Relaxed crystal structures

GeI2Br (C2/m), relaxed in r2SCAN+D4:
{"group": "C2/m", "cell": {"a": 6.96, "b": 12.677, "c": 7.719, "beta": 103.03}, "sites": [["Ge", "4i", 0.0519, 0, 0.1625], ["I", "8j", 0.2499, 0.1637, 0.2597], ["Br", "4i", 0.2333, 0, 0.7324]]}

GeH3Br (Cmc21), relaxed in r2SCAN+D4:
{"group": "Cmc2_1", "cell": {"a": 7.196, "b": 5.729, "c": 8.554}, "sites": [["Br", "4a", 0, 0.3404, 0], ["Ge", "4a", 0, 0.0589, 0.2019], ["H", "4a", 0, 0.8278, 0.1164], ["H", "8b", 0.1765, 0.1111, 0.2916]]}

GeH3Br (Cmc21), relaxed in rev-vdW-DF2:
{"group": "Cmc2_1", "cell": {"a": 7.192, "b": 5.702, "c": 8.521}, "sites": [["Br", "4a", 0, 0.3433, 0], ["Ge", "4a", 0, 0.0565, 0.2053], ["H", "4a", 0, 0.8231, 0.1169], ["H", "8b", 0.1789, 0.1111, 0.2955]]}

GeH2Br2 (C2/c), relaxed in r2SCAN+D4:
{"group": "C2/c", "cell": {"a": 8.45, "b": 8.065, "c": 8.317, "beta": 117.73}, "sites": [["Ge", "4e", 0, 0.084, 0.25], ["Br", "8f", 0.0071, 0.2577, 0.0308], ["H", "8f", 0.1755, 0.9917, 0.3363]]}

Ge(NH3)Br2 (P21/m), relaxed in r2SCAN+D4:
{"group": "P2_1/m", "cell": {"a": 5.048, "b": 8.393, "c": 6.1, "beta": 87.69}, "sites": [["Ge", "2e", -0.0208, 0.25, 0.9339], ["Br", "4f", 0.2457, 0.0338, 0.7383], ["N", "2e", 0.243, 0.25, 0.1887], ["H", "2e", 0.1445, 0.25, 0.3375], ["H", "4f", 0.3621, 0.1516, 0.182]]}

Ge2H6BrCl (Cm), relaxed in r2SCAN+D4:
{"group": "Cm", "cell": {"a": 5.622, "b": 7.088, "c": 8.477, "beta": 89.67}, "sites": [["Br", "2a", 0.34, 0, 0], ["Ge", "2a", 0.0599, 0, 0.2087], ["H", "2a", 0.822, 0, 0.1264], ["H", "4b", 0.1161, 0.1791, 0.2983], ["Cl", "2a", 0.6783, 0, 0.5029], ["Ge", "2a", 0.9429, 0, 0.6948], ["H", "2a", 0.1803, 0, 0.6097], ["H", "4b", 0.8881, 0.1793, 0.7848]]}

GeH3Br (P21/c), relaxed in r2SCAN+D4:
{"group": "P2_1/c", "cell": {"a": 4.443, "b": 8.196, "c": 9.915, "beta": 103.89}, "sites": [["Br", "4e", 0.3447, 0.2447, 0.4284], ["Ge", "4e", 0.053, 0.4435, 0.2802], ["H", "4e", 0.8167, 0.3446, 0.1769], ["H", "4e", 0.2908, 0.529, 0.2188], ["H", "4e", 0.9158, 0.5486, 0.3757]]}

GeSiH6Br2 (Pmc21), relaxed in r2SCAN+D4:
{"group": "Pmc2_1", "cell": {"a": 7.127, "b": 5.718, "c": 8.64}, "sites": [["Br", "2a", 0, 0.3383, 0], ["Ge", "2a", 0, 0.0605, 0.2019], ["H", "2a", 0, 0.8271, 0.1195], ["H", "4c", 0.178, 0.114, 0.2906], ["Br", "2b", 0.5, 0.8357, 0.0025], ["Si", "2b", 0.5, 0.5665, 0.1923], ["H", "2b", 0.5, 0.3353, 0.117], ["H", "4c", 0.6715, 0.6088, 0.2836]]}

Ge2H6BrCl (Pmc21), relaxed in r2SCAN+D4:
{"group": "Pmc2_1", "cell": {"a": 7.118, "b": 5.64, "c": 8.436}, "sites": [["Br", "2a", 0, 0.3449, 0], ["Ge", "2a", 0, 0.0613, 0.2066], ["H", "2a", 0, 0.8271, 0.1195], ["H", "4c", 0.1786, 0.1156, 0.297], ["Cl", "2b", 0.5, 0.8164, -0.0041], ["Ge", "2b", 0.5, 0.5558, 0.1912], ["H", "2b", 0.5, 0.3173, 0.1089], ["H", "4c", 0.6783, 0.6117, 0.2814]]}
